Relaxed structures from a DFT study of these cases:
- Zn in place of one Al atom in the top plane of the Al/Ir-terminated IrAl(110) surface
- Zn in place of one Al atom 2.2 Å below the Al/Ir-terminated IrAl(110) surface
- Zn in place of one Al atom 4.4 Å below the Al/Ir-terminated IrAl(110) surface

They can include metastable forms, forms that only their symmetry keeps from distorting, and reference structures, such as a clean host or a free molecule. Many lattices were held, and may come from another functional. Learned potentials proposed many of the starting structures, and made any amorphous part.

A slab (23 Al, 24 Ir and 1 Zn atoms), relaxed in rev-vdW-DF2 with the first 16 atoms held:
48
Lattice="7.3646 0 0 -2.4549 6.9434 0 0 0 24.1" pbc="T T F"
Al 3.682 0 5.5
Ir 6.137 0.868 5.5
Al 1.227 1.736 5.5
Ir 3.682 2.604 5.5
Al -1.227 3.472 5.5
Ir 1.227 4.34 5.5
Al 3.682 5.207 5.5
Ir -1.227 6.075 5.5
Al 0 0 7.626
Ir 2.455 0.868 7.626
Al 4.91 1.736 7.626
Ir 0 2.604 7.626
Al 2.455 3.472 7.626
Ir 4.91 4.34 7.626
Al 0 5.207 7.626
Ir 2.455 6.075 7.626
Ir 6.136 0.868 9.747
Al 1.227 1.735 9.739
Ir 3.682 2.603 9.75
Al -1.228 3.471 9.741
Ir 1.227 4.339 9.75
Al 3.682 5.207 9.739
Ir -1.226 6.074 9.747
Al 1.227 6.943 9.741
Al 0.001 0 11.889
Ir 2.452 0.864 11.854
Al 4.904 1.74 11.897
Ir -0.002 2.599 11.854
Al 2.455 3.471 11.892
Ir 4.912 4.344 11.854
Al 0.007 5.203 11.897
Ir 2.459 6.079 11.854
Ir 6.14 0.867 13.938
Ir 3.685 2.603 13.938
Ir 1.226 4.341 13.938
Ir -1.228 6.077 13.938
Al 3.683 0 14.032
Al 1.234 1.745 14.04
Al -1.227 3.472 14.032
Al 3.676 5.199 14.04
Ir 2.445 0.849 16.02
Ir -0.014 2.588 16.02
Ir 4.925 4.358 16.02
Ir 2.467 6.096 16.02
Al 0.001 0.001 16.267
Al 4.901 1.743 16.251
Al 0.01 5.202 16.251
Zn 2.456 3.472 16.456

A slab (23 Al, 24 Ir and 1 Zn atoms), relaxed in rev-vdW-DF2 with the first 16 atoms held:
48
Lattice="7.3646 0 0 -2.4549 6.9434 0 0 0 24.1" pbc="T T F"
Al 3.682 0 5.5
Ir 6.137 0.868 5.5
Al 1.227 1.736 5.5
Ir 3.682 2.604 5.5
Al -1.227 3.472 5.5
Ir 1.227 4.34 5.5
Al 3.682 5.207 5.5
Ir -1.227 6.075 5.5
Al 0 0 7.626
Ir 2.455 0.868 7.626
Al 4.91 1.736 7.626
Ir 0 2.604 7.626
Al 2.455 3.472 7.626
Ir 4.91 4.34 7.626
Al 0 5.207 7.626
Ir 2.455 6.075 7.626
Al 3.682 -0.001 9.742
Ir 6.134 0.866 9.744
Al 1.227 1.736 9.743
Ir 3.681 2.6 9.744
Al -1.228 3.471 9.743
Ir 1.228 4.343 9.744
Al 3.682 5.207 9.743
Ir -1.225 6.077 9.744
Ir 0.013 2.595 11.839
Ir 4.896 4.349 11.839
Al 0 0 11.891
Ir 2.461 0.864 11.853
Al 4.916 1.745 11.903
Al 2.455 3.472 11.891
Al -0.006 5.199 11.904
Ir 2.449 6.08 11.853
Ir 6.137 0.851 13.947
Ir 3.665 2.598 13.947
Ir 1.246 4.347 13.948
Ir -1.226 6.095 13.948
Al 3.683 0.001 14.041
Al 1.227 1.738 14.036
Zn -1.227 3.473 14.006
Al 3.684 5.208 14.036
Ir 2.46 0.867 16.043
Ir 0.019 2.594 16.042
Ir 4.892 4.356 16.041
Ir 2.452 6.081 16.043
Al 0.001 0.003 16.283
Al 4.917 1.747 16.253
Al 2.456 3.474 16.283
Al -0.005 5.201 16.254

A slab (23 Al, 24 Ir and 1 Zn atoms), relaxed in rev-vdW-DF2 with the first 16 atoms held:
48
Lattice="7.3646 0 0 -2.4549 6.9434 0 0 0 24.1" pbc="T T F"
Al 3.682 0 5.5
Ir 6.137 0.868 5.5
Al 1.227 1.736 5.5
Ir 3.682 2.604 5.5
Al -1.227 3.472 5.5
Ir 1.227 4.34 5.5
Al 3.682 5.207 5.5
Ir -1.227 6.075 5.5
Al 0 0 7.626
Ir 2.455 0.868 7.626
Al 4.91 1.736 7.626
Ir 0 2.604 7.626
Al 2.455 3.472 7.626
Ir 4.91 4.34 7.626
Al 0 5.207 7.626
Ir 2.455 6.075 7.626
Al 3.682 0 9.745
Ir 6.123 0.877 9.728
Ir 3.677 2.607 9.741
Al -1.228 3.471 9.745
Ir 1.232 4.336 9.741
Ir -1.214 6.066 9.728
Al 1.221 1.726 9.755
Al 3.689 5.217 9.755
Zn 0 0 11.878
Ir 2.476 0.878 11.862
Al 4.918 1.73 11.894
Ir 0.003 2.627 11.862
Al 2.455 3.472 11.891
Ir 4.907 4.317 11.862
Al -0.008 5.214 11.894
Ir 2.434 6.065 11.862
Al 3.683 0.001 14.037
Ir 6.124 0.878 13.972
Al 1.22 1.725 14.028
Ir 3.676 2.609 13.957
Al -1.227 3.472 14.037
Ir 1.235 4.336 13.957
Al 3.691 5.219 14.028
Ir -1.213 6.066 13.972
Ir 2.456 0.874 16.036
Ir 0.006 2.608 16.036
Ir 4.906 4.338 16.036
Ir 2.455 6.071 16.036
Al 0.001 0.001 16.269
Al 4.915 1.733 16.258
Al 2.456 3.473 16.271
Al -0.004 5.212 16.258
